Relaxed crystal structures

MgHgSi2As4 (I-4), relaxed in HSE06:
{"group": "I-4", "cell": {"a": 5.894, "c": 10.895}, "sites": [["Hg", "2a", 0, 0, 0], ["Mg", "2c", 0, 0.5, 0.25], ["Si", "2b", 0, 0, 0.5], ["Si", "2d", 0, 0.5, 0.75], ["As", "8g", 0.2883, 0.2538, 0.1273]]}

HgGa2SiAs4 (I-42m), relaxed in HSE06:
{"group": "I-42m", "cell": {"a": 5.779, "c": 11.233}, "sites": [["Hg", "2a", 0, 0, 0], ["Si", "2b", 0, 0, 0.5], ["Ga", "4d", 0, 0.5, 0.25], ["As", "8i", 0.2689, 0.2689, 0.1265]]}

HgGa2GeAs4 (I-4), relaxed in HSE06:
{"group": "I-4", "cell": {"a": 5.778, "c": 11.561}, "sites": [["Hg", "2a", 0, 0, 0], ["Ga", "2b", 0, 0, 0.5], ["Ga", "2c", 0, 0.5, 0.25], ["Ge", "2d", 0, 0.5, 0.75], ["As", "8g", 0.2634, 0.2586, 0.1285]]}

HgGa2GeAs4 (I-42m), relaxed in HSE06:
{"group": "I-42m", "cell": {"a": 5.815, "c": 11.393}, "sites": [["Hg", "2a", 0, 0, 0], ["Ge", "2b", 0, 0, 0.5], ["Ga", "4d", 0, 0.5, 0.25], ["As", "8i", 0.2632, 0.2632, 0.1288]]}

HgAl2SnAs4 (I-42m), relaxed in HSE06:
{"group": "I-42m", "cell": {"a": 5.896, "c": 11.696}, "sites": [["Hg", "2a", 0, 0, 0], ["Sn", "2b", 0, 0, 0.5], ["Al", "4d", 0, 0.5, 0.25], ["As", "8i", 0.2519, 0.2519, 0.1351]]}

HgAl2SiAs4 (I-42m), relaxed in HSE06:
{"group": "I-42m", "cell": {"a": 5.782, "c": 11.18}, "sites": [["Hg", "2a", 0, 0, 0], ["Si", "2b", 0, 0, 0.5], ["Al", "4d", 0, 0.5, 0.25], ["As", "8i", 0.2704, 0.2704, 0.1275]]}

HgGaAlSiAs4 (I-4), relaxed in HSE06:
{"group": "I-4", "cell": {"a": 5.779, "c": 11.206}, "sites": [["Hg", "2a", 0, 0, 0], ["Si", "2b", 0, 0, 0.5], ["Al", "2c", 0, 0.5, 0.25], ["Ga", "2d", 0, 0.5, 0.75], ["As", "8g", 0.2694, 0.27, 0.127]]}

HgGaAlSiAs4 (P222), relaxed in HSE06:
{"group": "P222", "cell": {"a": 5.787, "b": 5.749, "c": 5.648}, "sites": [["Hg", "1a", 0, 0, 0], ["Si", "1e", 0.5, 0.5, 0], ["Al", "1g", 0, 0.5, 0.5], ["Ga", "1f", 0.5, 0, 0.5], ["As", "4u", 0.263, 0.2639, 0.2515]]}

HgAl2SiAs4 (Pmn21), relaxed in HSE06:
{"group": "Pmn2_1", "cell": {"a": 8.14, "b": 6.914, "c": 6.653}, "sites": [["Al", "4b", 0.2517, 0.3316, 0], ["Hg", "2a", 0, 0.8419, 0.0046], ["Si", "2a", 0, 0.1784, 0.4987], ["As", "4b", 0.2329, 0.3359, 0.3711], ["As", "2a", 0, 0.1961, 0.8541], ["As", "2a", 0, 0.8506, 0.3999]]}

HgGaAlSiAs4 (P-421m), relaxed in HSE06:
{"group": "P-42_1m", "cell": {"a": 5.787, "c": 11.18}, "sites": [["Al", "2a", 0, 0, 0], ["Ga", "2b", 0, 0, 0.5], ["Hg", "2c", 0, 0.5, 0.2471], ["Si", "2c", 0, 0.5, 0.7491], ["As", "4e", 0.2716, 0.7716, 0.1221], ["As", "4e", 0.2322, 0.7322, 0.6238]]}

HgGaAlSiAs4 (Pc), relaxed in HSE06:
{"group": "Pn", "cell": {"a": 8.133, "b": 6.927, "c": 6.655, "beta": 90.03}, "sites": [["Al", "2a", 0.252, 0.3316, 0], ["Ga", "2a", 0.7483, 0.332, 0.0005], ["Hg", "2a", 0.0008, 0.8425, 0.004], ["Si", "2a", 0.0005, 0.1787, 0.4986], ["As", "2a", 0.2343, 0.3354, 0.3713], ["As", "2a", 0.7668, 0.3361, 0.372], ["As", "2a", 0.0002, 0.1949, 0.8543], ["As", "2a", 0.0001, 0.8513, 0.3985]]}
